Relaxed structures: Sn2CN2O

In Sn2CN2O, one N atom in 16 was replaced by P, Ge or Se. All runs used one cell of 48 atoms, in which the atoms and the lattice relaxed.

Ge substituting for N in Sn2CN2O (Pccn), 1 in 16, spin-polarized, relaxed in r2SCAN:
48
Lattice="-5.3959 -0.0551 5.6074 5.6701 -0.0115 5.8736 0.0531 13.6236 -0.0775" pbc="T T T"
Sn 0.071 4.37 0.133
N 2.075 0.904 2.395
N 0.673 5.766 2.543
Sn -2.315 8.724 2.509
Sn -0.261 11.58 2.618
C 0.217 6.86 2.746
Sn 2.531 4.635 2.841
C 2.764 0.016 2.926
N -0.263 7.982 2.974
N -1.977 12.834 3.152
Sn 0.3 1.972 3.306
O -1.096 10.323 4.236
O 1.483 3.438 4.255
O 4.309 10.276 4.444
Sn 0.336 8.929 4.941
N -4.776 0.902 5.128
N -3.915 5.964 5.17
N 0.775 0.957 5.276
N 2.27 6.032 5.302
C -2.932 6.548 5.463
C 0.113 0.016 5.742
Sn -2.191 11.383 5.679
C 5.616 0 5.834
Sn 0.54 4.768 5.807
C 2.985 6.859 5.826
Sn 3.172 11.486 5.755
Sn -2.889 1.765 5.985
Sn 2.642 1.937 6.04
N -0.478 12.735 6.136
N 5.013 12.707 6.186
Ge -1.343 7.173 6.281
N 3.718 7.713 6.343
O -3.892 3.35 6.931
O 1.637 3.47 7.072
O -1.215 10.279 7.26
O 4.214 10.295 7.285
N 2.275 0.976 8.116
N 0.963 5.946 8.149
Sn -2.149 8.758 8.418
Sn -0.114 11.532 8.512
C 2.97 0.07 8.607
Sn 2.579 4.556 8.658
C 0.351 6.838 8.696
Sn 0.403 1.814 8.971
N -1.922 12.725 8.988
N -0.274 7.766 9.222
O 1.381 3.395 9.944
Sn 0.109 8.829 11.175

Ge substituting for N in Sn2CN2O (Pccn), 1 in 16, spin-polarized, relaxed in PBEsol:
48
Lattice="-5.103 -0.0711 5.4262 5.4522 0.0298 5.7707 0.1194 13.7423 -0.0461" pbc="T T T"
Sn 0.011 4.457 0.32
N 1.994 0.864 2.295
N 0.629 5.755 2.447
Sn -2.214 8.896 2.543
Sn -0.058 11.653 2.452
C -2.507 0.027 2.693
C 0.218 6.874 2.709
C 2.684 0.022 2.88
Sn 2.565 4.786 2.941
N -0.21 8.003 2.98
Sn 0.32 2.117 3.151
N -1.71 12.921 3.212
O -1.044 10.361 4.061
O 1.538 3.459 4.269
N -4.486 0.825 4.921
N -3.702 5.94 4.911
Sn 0.359 9.051 4.961
N 0.825 0.974 5.13
N 2.225 6.079 5.09
C -2.818 6.641 5.305
Sn -2.107 11.605 5.405
Sn 3.061 11.673 5.535
C 0.174 0.04 5.601
Sn -2.664 1.882 5.686
C 2.917 6.923 5.664
C 5.534 13.739 5.697
Sn 2.648 2.07 5.826
Sn 0.491 4.876 5.854
N -0.357 12.862 6.035
N 3.606 7.774 6.23
N 4.885 12.819 6.174
Ge -1.304 7.234 6.259
O -3.66 3.324 6.868
O -1.044 10.402 6.957
O 1.606 3.449 7.052
O 4.148 10.377 7.071
N 2.26 0.923 7.906
N 1.027 5.954 7.902
Sn 0.144 11.696 8.112
Sn -2.013 9.028 8.254
C 0.43 6.889 8.443
Sn 2.64 4.593 8.584
Sn 0.436 1.935 8.687
N -1.62 12.861 8.848
N -0.146 7.836 8.977
O -0.882 10.32 9.723
O 1.483 3.358 9.869
Sn 0.267 8.964 10.945

Se substituting for N in Sn2CN2O (Pccn), 1 in 16, relaxed in r2SCAN:
48
Lattice="-5.4363 -0.0826 5.6083 5.5355 0.039 5.7007 0.1525 13.7679 -0.0535" pbc="T T T"
Sn 0.053 4.411 0.119
N 2.016 0.891 2.33
N 0.564 5.784 2.532
Sn -2.254 8.894 2.504
Sn -0.082 11.714 2.506
C -2.644 0.036 2.751
C 0.163 6.894 2.769
C 2.721 0.026 2.859
Sn 2.442 4.694 2.861
N -0.252 8.037 3.015
Sn 0.266 2.029 3.202
N -1.787 12.937 3.167
O 1.476 3.424 4.235
O -0.922 10.464 4.156
Sn 0.486 9.091 4.85
N -4.809 0.82 5.086
N -3.767 5.742 5.1
N 0.735 0.959 5.197
N 2.187 6.077 5.252
Sn -2.104 11.563 5.502
Sn 3.186 11.687 5.521
C 0.079 0.036 5.683
C 2.894 6.941 5.727
Sn 0.402 4.838 5.834
C -3.232 6.577 5.786
Sn -2.985 1.809 5.916
Sn 2.569 2.08 5.91
Se -1.715 7.615 5.984
N 4.995 12.869 6.044
N -0.418 12.905 6.127
N 3.608 7.842 6.194
O -4.048 3.298 6.984
O 1.491 3.478 7.056
O 4.239 10.425 7.06
O -1.168 10.464 7.143
N 2.183 0.97 7.983
N 0.724 5.956 8.009
Sn -0.043 11.751 8.318
Sn -2.195 9.088 8.356
C 0.141 6.896 8.519
Sn 0.311 1.878 8.708
Sn 2.429 4.683 8.681
N -1.879 12.86 8.94
N -0.441 7.848 9.038
O 1.262 3.348 9.849
O -1.097 10.336 9.887
Sn -0.001 8.904 11.056
C 0.211 13.701 11.193

Se substituting for N in Sn2CN2O (Pccn), 1 in 16, relaxed in PBEsol:
48
Lattice="-5.166 -0.1354 5.5298 5.2516 0.0562 5.6124 0.2317 13.901 -0.0964" pbc="T T T"
Sn -0.027 4.499 0.252
O 1.306 3.381 1.438
N 1.887 0.852 2.246
N 0.513 5.803 2.413
Sn 0.087 11.818 2.367
Sn -2.135 9.084 2.521
C 0.174 6.944 2.673
C 2.825 13.911 2.708
C -2.507 -0.012 2.762
N -0.168 8.105 2.934
Sn 2.415 4.789 2.951
Sn 0.211 2.1 3.106
N -1.572 13.04 3.199
O -0.879 10.504 3.986
O 1.418 3.449 4.236
Sn 0.576 9.227 4.795
N -4.546 0.713 4.961
N -3.571 5.721 5.014
N 0.735 0.937 5.086
N 2.069 6.099 5.065
Sn -2.005 11.713 5.321
Sn 3.04 11.825 5.287
C 0.09 0.021 5.597
C -3.107 6.658 5.634
C 2.753 6.992 5.571
Sn -2.792 1.859 5.76
Sn 2.504 2.117 5.824
Sn 0.295 4.88 5.813
Se -1.565 7.649 5.855
N -0.322 13.016 6.022
N 4.781 13.022 5.997
N 3.426 7.904 6.063
O -0.943 10.514 6.887
O 4.099 10.52 6.858
O 1.363 3.439 7.031
N 2.045 0.909 7.84
N 0.773 5.966 7.854
Sn 0.179 11.829 8.07
Sn -2.043 9.231 8.15
C 0.19 6.925 8.355
Sn 0.211 1.932 8.55
Sn 2.407 4.63 8.623
N -1.646 12.932 8.794
N -0.379 7.886 8.872
O -0.896 10.415 9.65
O 1.221 3.295 9.805
Sn 0.1 8.961 10.915
C 0.274 13.778 10.999
